Relaxed surfaces of NiMn2Be (P4/nmm)

Miller indices refer to the conventional cell with roughly a = 3.9 Å, c = 5.8 Å. A slab's termination, or an adsorbate's site, needn't be the most stable one. Unless it was free, the lattice is the bulk crystal's, which may come from another functional.

A (001) slab (4 Be, 8 Mn and 4 Ni atoms, net moment 5 μB), relaxed in r2SCAN with the first 8 atoms held:
16
Lattice="3.7584 0 0 0 3.7584 0 0 0 25.9751" pbc="T T F"
Mn 2.819 0.94 10.414
Mn 0.94 2.819 10.414
Mn 2.819 2.819 12.157
Be 0.94 0.94 12.286
Ni 2.819 0.94 13.689
Ni 0.94 2.819 13.689
Be 2.819 2.819 15.092
Mn 0.94 0.94 15.221
Ni 2.819 0.94 7.183
Ni 0.94 2.819 7.183
Be 2.819 2.819 8.471
Mn 0.94 0.94 8.635
Mn 2.819 0.94 16.793
Mn 0.94 2.819 16.793
Be 0.94 0.94 18.096
Mn 2.819 2.819 18.505

A (103) slab (14 Be, 28 Mn and 14 Ni atoms, net moment 7.5 μB), relaxed in r2SCAN:
56
Lattice="3.7584 0 0 0 13.039 0 0 0 27.6752" pbc="T T F"
Mn 2.819 10.872 7.229
Mn 2.819 0.853 7.597
Ni 0.94 7.343 7.879
Be 0.94 9.606 8.345
Be 2.819 3.474 8.594
Mn 0.94 12.195 8.631
Ni 2.819 5.768 8.722
Mn 0.94 1.795 9.041
Mn 2.819 8.194 9.048
Ni 0.94 4.172 9.527
Mn 2.819 10.635 9.746
Be 0.94 6.49 9.902
Be 2.819 0.168 10.189
Ni 2.819 2.472 10.523
Mn 0.94 9.022 10.735
Mn 2.819 4.888 10.895
Mn 0.94 11.512 11.062
Ni 0.94 0.868 11.365
Mn 2.819 7.366 11.55
Be 0.94 3.189 11.695
Be 2.819 9.924 12.218
Ni 2.819 12.273 12.324
Mn 0.94 5.727 12.432
Mn 2.819 1.611 12.78
Mn 0.94 8.193 13.082
Ni 0.94 10.635 13.317
Mn 2.819 4.112 13.357
Be 0.94 12.989 13.557
Be 2.819 6.668 14.119
Mn 0.94 2.506 14.318
Ni 2.819 9.021 14.358
Mn 2.819 11.464 14.593
Mn 0.94 5.007 14.896
Mn 2.819 0.891 15.243
Ni 0.94 7.384 15.351
Be 0.94 9.733 15.457
Be 2.819 3.428 15.98
Mn 0.94 12.291 16.125
Ni 2.819 5.75 16.31
Mn 2.819 8.144 16.613
Mn 0.94 1.73 16.78
Mn 2.819 10.634 16.94
Ni 0.94 4.146 17.153
Be 0.94 6.45 17.486
Be 2.819 0.128 17.773
Mn 0.94 9.022 17.929
Ni 2.819 2.446 18.148
Mn 2.819 4.823 18.634
Mn 0.94 11.462 18.627
Ni 0.94 0.85 18.953
Mn 2.819 7.462 19.044
Be 0.94 3.144 19.081
Be 2.819 10.05 19.33
Ni 2.819 12.313 19.796
Mn 0.94 5.765 20.078
Mn 0.94 8.784 20.446
